Relaxed surfaces of Pd3Au7 (Cm)

Miller indices refer to the conventional cell with roughly a = 9.9 Å, b = 5.7 Å, c = 12.2 Å, beta = 105.8°. A slab's termination, or an adsorbate's site, needn't be the most stable one. Unless it was free, the lattice is the bulk crystal's, which may come from another functional.

A (001) slab (14 Au and 6 Pd atoms), relaxed in r2SCAN with the first 4 atoms held:
20
Lattice="5.7397 0 0 -2.8328 4.992 0 0 0 23.5955" pbc="T T F"
Au 1.448 0.819 11.824
Au 4.349 0.81 11.849
Au 2.91 3.328 11.824
Au 0.052 3.312 11.884
Au 2.922 1.641 7.137
Au -1.364 4.136 7.142
Au 0.065 1.634 7.175
Au 1.518 4.129 7.175
Au -1.379 2.476 9.517
Pd 1.488 2.476 9.513
Pd -2.796 4.97 9.508
Au 0.073 4.969 9.517
Au 2.892 1.658 14.145
Pd 0.025 1.65 14.156
Pd -1.402 4.159 14.152
Pd 1.484 4.156 14.156
Pd 0 0 16.404
Au -1.411 2.5 16.478
Au 1.451 2.497 16.484
Au 0.036 4.985 16.478

A (001) slab with O added as an adsorbate (42 Au, 1 O and 18 Pd atoms), relaxed in r2SCAN with the first 36 atoms held:
61
Lattice="-8.5726 4.992 0 -0.0741 -9.984 0 0 0 23.5955" pbc="T T F"
Au -4.296 -5.855 5.925
Au -1.438 -5.847 5.892
Au -8.582 -3.358 5.925
Au -5.725 -3.351 5.887
Au -2.842 -3.358 5.925
Au -7.128 -0.863 5.925
Au -4.271 -0.856 5.892
Au -1.389 -0.863 5.925
Au -8.558 1.641 5.887
Au -5.675 1.634 5.925
Au -2.818 1.641 5.887
Au -7.103 4.136 5.892
Au -1.453 -7.508 8.267
Au -5.741 -5.015 8.267
Pd -2.87 -5.014 8.258
Pd -7.159 -2.516 8.263
Au -4.286 -2.516 8.267
Pd -1.419 -2.516 8.263
Au -8.573 -0.023 8.267
Pd -5.703 -0.022 8.258
Au -2.834 -0.023 8.267
Au -7.119 2.476 8.267
Pd -4.252 2.476 8.263
Pd -8.535 4.97 8.258
Au -2.904 -6.656 10.574
Au -7.198 -4.173 10.574
Au -4.298 -4.182 10.599
Au -1.458 -4.173 10.574
Au -8.595 -1.68 10.634
Au -5.737 -1.664 10.574
Au -2.855 -1.68 10.634
Au -7.131 0.81 10.599
Au -4.291 0.819 10.574
Au -1.391 0.81 10.599
Au -8.57 3.328 10.574
Au -5.688 3.312 10.634
Pd -4.328 -5.844 12.889
Pd -1.472 -5.828 12.89
Pd -8.619 -3.344 12.928
Au -5.768 -3.343 12.882
Pd -2.881 -3.35 12.917
Pd -7.161 -0.838 12.895
Pd -4.305 -0.849 12.885
Pd -1.413 -0.849 12.905
Pd -5.709 1.642 12.918
Au -2.83 1.649 12.884
Au -8.585 1.668 12.921
Pd -7.148 4.147 12.898
Pd -2.929 -5.039 15.135
Pd -5.709 -0.049 15.135
Au -4.309 -7.514 15.222
Au -1.481 -7.476 15.23
Au -5.756 -5.012 15.191
Pd -8.642 -4.947 15.158
Au -7.189 -2.487 15.234
Au -4.362 -2.525 15.217
Au -8.607 -0.043 15.201
Au -2.883 -0.024 15.192
Au -1.592 -2.603 15.293
Au -7.01 2.397 15.275
O -8.579 3.418 16.3

A (001) slab with O added as an adsorbate (42 Au, 1 O and 18 Pd atoms), relaxed in r2SCAN with the first 36 atoms held:
61
Lattice="-8.5726 4.992 0 -0.0741 -9.984 0 0 0 23.5955" pbc="T T F"
Au -4.296 -5.855 5.925
Au -1.438 -5.847 5.892
Au -8.582 -3.358 5.925
Au -5.725 -3.351 5.887
Au -2.842 -3.358 5.925
Au -7.128 -0.863 5.925
Au -4.271 -0.856 5.892
Au -1.389 -0.863 5.925
Au -8.558 1.641 5.887
Au -5.675 1.634 5.925
Au -2.818 1.641 5.887
Au -7.103 4.136 5.892
Au -1.453 -7.508 8.267
Au -5.741 -5.015 8.267
Pd -2.87 -5.014 8.258
Pd -7.159 -2.516 8.263
Au -4.286 -2.516 8.267
Pd -1.419 -2.516 8.263
Au -8.573 -0.023 8.267
Pd -5.703 -0.022 8.258
Au -2.834 -0.023 8.267
Au -7.119 2.476 8.267
Pd -4.252 2.476 8.263
Pd -8.535 4.97 8.258
Au -2.904 -6.656 10.574
Au -7.198 -4.173 10.574
Au -4.298 -4.182 10.599
Au -1.458 -4.173 10.574
Au -8.595 -1.68 10.634
Au -5.737 -1.664 10.574
Au -2.855 -1.68 10.634
Au -7.131 0.81 10.599
Au -4.291 0.819 10.574
Au -1.391 0.81 10.599
Au -8.57 3.328 10.574
Au -5.688 3.312 10.634
Au -2.898 -8.314 12.914
Pd -4.328 -5.823 12.903
Pd -1.48 -5.823 12.923
Pd -8.627 -3.337 12.911
Au -5.754 -3.334 12.886
Pd -2.886 -3.346 12.903
Pd -7.169 -0.834 12.911
Pd -4.303 -0.838 12.883
Pd -1.417 -0.841 12.884
Au -8.585 1.632 12.914
Pd -5.707 1.648 12.884
Pd -7.135 4.156 12.883
Pd -5.695 0.014 15.119
Pd -8.563 4.946 15.119
Au -5.786 -4.995 15.219
Pd -2.931 -4.978 15.185
Au -7.166 -2.512 15.223
Au -4.325 -2.487 15.219
Au -1.452 -2.483 15.207
Au -2.869 -0.049 15.211
Au -7.113 2.52 15.211
Au -4.297 2.488 15.207
Au -1.439 -7.66 15.349
Au -8.435 0.04 15.349
O -1.574 -5.768 16.366

A (001) slab with O2H added as an adsorbate (42 Au, 1 H, 2 O and 18 Pd atoms), relaxed in r2SCAN with the first 36 atoms held:
63
Lattice="-8.5726 4.992 0 -0.0741 -9.984 0 0 0 23.5955" pbc="T T F"
Au -4.296 -5.855 5.925
Au -1.438 -5.847 5.892
Au -8.582 -3.358 5.925
Au -5.725 -3.351 5.887
Au -2.842 -3.358 5.925
Au -7.128 -0.863 5.925
Au -4.271 -0.856 5.892
Au -1.389 -0.863 5.925
Au -8.558 1.641 5.887
Au -5.675 1.634 5.925
Au -2.818 1.641 5.887
Au -7.103 4.136 5.892
Au -1.453 -7.508 8.267
Au -5.741 -5.015 8.267
Pd -2.87 -5.014 8.258
Pd -7.159 -2.516 8.263
Au -4.286 -2.516 8.267
Pd -1.419 -2.516 8.263
Au -8.573 -0.023 8.267
Pd -5.703 -0.022 8.258
Au -2.834 -0.023 8.267
Au -7.119 2.476 8.267
Pd -4.252 2.476 8.263
Pd -8.535 4.97 8.258
Au -2.904 -6.656 10.574
Au -7.198 -4.173 10.574
Au -4.298 -4.182 10.599
Au -1.458 -4.173 10.574
Au -8.595 -1.68 10.634
Au -5.737 -1.664 10.574
Au -2.855 -1.68 10.634
Au -7.131 0.81 10.599
Au -4.291 0.819 10.574
Au -1.391 0.81 10.599
Au -8.57 3.328 10.574
Au -5.688 3.312 10.634
Au -2.918 -8.326 12.894
Pd -4.328 -5.832 12.899
Pd -1.472 -5.825 12.895
Pd -8.622 -3.355 12.921
Au -5.756 -3.337 12.893
Pd -2.882 -3.341 12.898
Pd -7.165 -0.836 12.897
Pd -4.312 -0.839 12.889
Pd -1.411 -0.829 12.922
Pd -5.711 1.65 12.897
Au -8.588 1.661 12.894
Pd -7.148 4.162 12.913
Pd -2.907 -4.989 15.149
Pd -5.74 0 15.147
Au -1.488 -7.468 15.213
Au -5.761 -5.005 15.213
Au -0.037 -4.997 15.226
Au -7.184 -2.474 15.214
Au -4.319 -2.498 15.228
Au -1.466 -2.51 15.222
Au -2.895 -0.018 15.202
Au -7.138 2.488 15.209
Au -4.285 2.494 15.233
Pd -8.57 4.987 15.257
O -8.526 4.929 17.233
O -0.728 -8.952 17.776
H -1.542 0.664 17.917

A (001) slab with O2H added as an adsorbate (42 Au, 1 H, 2 O and 18 Pd atoms), relaxed in r2SCAN with the first 36 atoms held:
63
Lattice="-8.5726 4.992 0 -0.0741 -9.984 0 0 0 23.5955" pbc="T T F"
Au -4.296 -5.855 5.925
Au -1.438 -5.847 5.892
Au -8.582 -3.358 5.925
Au -5.725 -3.351 5.887
Au -2.842 -3.358 5.925
Au -7.128 -0.863 5.925
Au -4.271 -0.856 5.892
Au -1.389 -0.863 5.925
Au -8.558 1.641 5.887
Au -5.675 1.634 5.925
Au -2.818 1.641 5.887
Au -7.103 4.136 5.892
Au -1.453 -7.508 8.267
Au -5.741 -5.015 8.267
Pd -2.87 -5.014 8.258
Pd -7.159 -2.516 8.263
Au -4.286 -2.516 8.267
Pd -1.419 -2.516 8.263
Au -8.573 -0.023 8.267
Pd -5.703 -0.022 8.258
Au -2.834 -0.023 8.267
Au -7.119 2.476 8.267
Pd -4.252 2.476 8.263
Pd -8.535 4.97 8.258
Au -2.904 -6.656 10.574
Au -7.198 -4.173 10.574
Au -4.298 -4.182 10.599
Au -1.458 -4.173 10.574
Au -8.595 -1.68 10.634
Au -5.737 -1.664 10.574
Au -2.855 -1.68 10.634
Au -7.131 0.81 10.599
Au -4.291 0.819 10.574
Au -1.391 0.81 10.599
Au -8.57 3.328 10.574
Au -5.688 3.312 10.634
Au -2.923 -8.321 12.883
Pd -7.212 -5.825 12.882
Pd -4.317 -5.825 12.912
Pd -1.47 -5.819 12.897
Pd -8.616 -3.337 12.888
Au -5.745 -3.341 12.887
Pd -2.867 -3.348 12.908
Pd -1.423 -0.852 12.918
Pd -7.175 -0.833 12.922
Pd -4.3 -0.838 12.884
Pd -5.711 1.648 12.888
Au -8.593 1.655 12.918
Pd -3.009 -5.064 15.145
Pd -8.613 -4.954 15.136
Pd -5.685 0.002 15.136
Au -1.473 -7.502 15.194
Au -5.796 -4.996 15.236
Au -7.169 -2.518 15.228
Au -4.315 -2.483 15.194
Au -1.433 -2.375 15.246
Au -8.499 -0.053 15.227
Au -2.868 0.017 15.222
Au -7.1 2.527 15.192
Au -4.288 2.468 15.243
O -1.003 -3.954 16.928
O -2.291 -4.603 17.2
H -2.002 -5.414 17.645
